Relaxed crystal structures

PdAu2Ga6 (P-3m1), relaxed in r2SCAN:
{"group": "P-3m1", "cell": {"a": 4.266, "c": 10.508}, "sites": [["Pd", "1a", 0, 0, 0], ["Au", "2d", "1/3", "2/3", 0.3316], ["Ga", "2c", 0, 0, 0.2406], ["Ga", "2d", "1/3", "2/3", 0.0745], ["Ga", "2d", "1/3", "2/3", 0.5841]]}

PdAu2Ga6 (I4/mmm), relaxed in r2SCAN:
{"group": "I4/mmm", "cell": {"a": 4.233, "c": 18.489}, "sites": [["Pd", "2a", 0, 0, 0], ["Au", "4e", 0, 0, 0.3351], ["Ga", "8g", 0, 0.5, 0.0786], ["Ga", "4d", 0, 0.5, 0.25]]}

PdAg2Ga6 (P-3m1), relaxed in r2SCAN:
{"group": "P-3m1", "cell": {"a": 4.291, "c": 10.512}, "sites": [["Pd", "1a", 0, 0, 0], ["Ag", "2d", "1/3", "2/3", 0.3304], ["Ga", "2c", 0, 0, 0.2407], ["Ga", "2d", "1/3", "2/3", 0.073], ["Ga", "2d", "1/3", "2/3", 0.5835]]}

PdAuGa4 (R-3m), relaxed in r2SCAN:
{"group": "R-3m", "cell": {"a": 4.251, "c": 20.838}, "sites": [["Pd", "3a", 0, 0, 0], ["Au", "3b", 0, 0, 0.5], ["Ga", "6c", 0, 0, 0.1215], ["Ga", "6c", 0, 0, 0.3711]]}

PdInGa (P4/nmm), relaxed in r2SCAN:
{"group": "P4/nmm", "origin": 2, "cell": {"a": 4.389, "c": 6.064}, "sites": [["Ga", "2a", 0.75, 0.25, 0], ["In", "2b", 0.75, 0.25, 0.5], ["Pd", "2c", 0.25, 0.25, 0.2192]]}
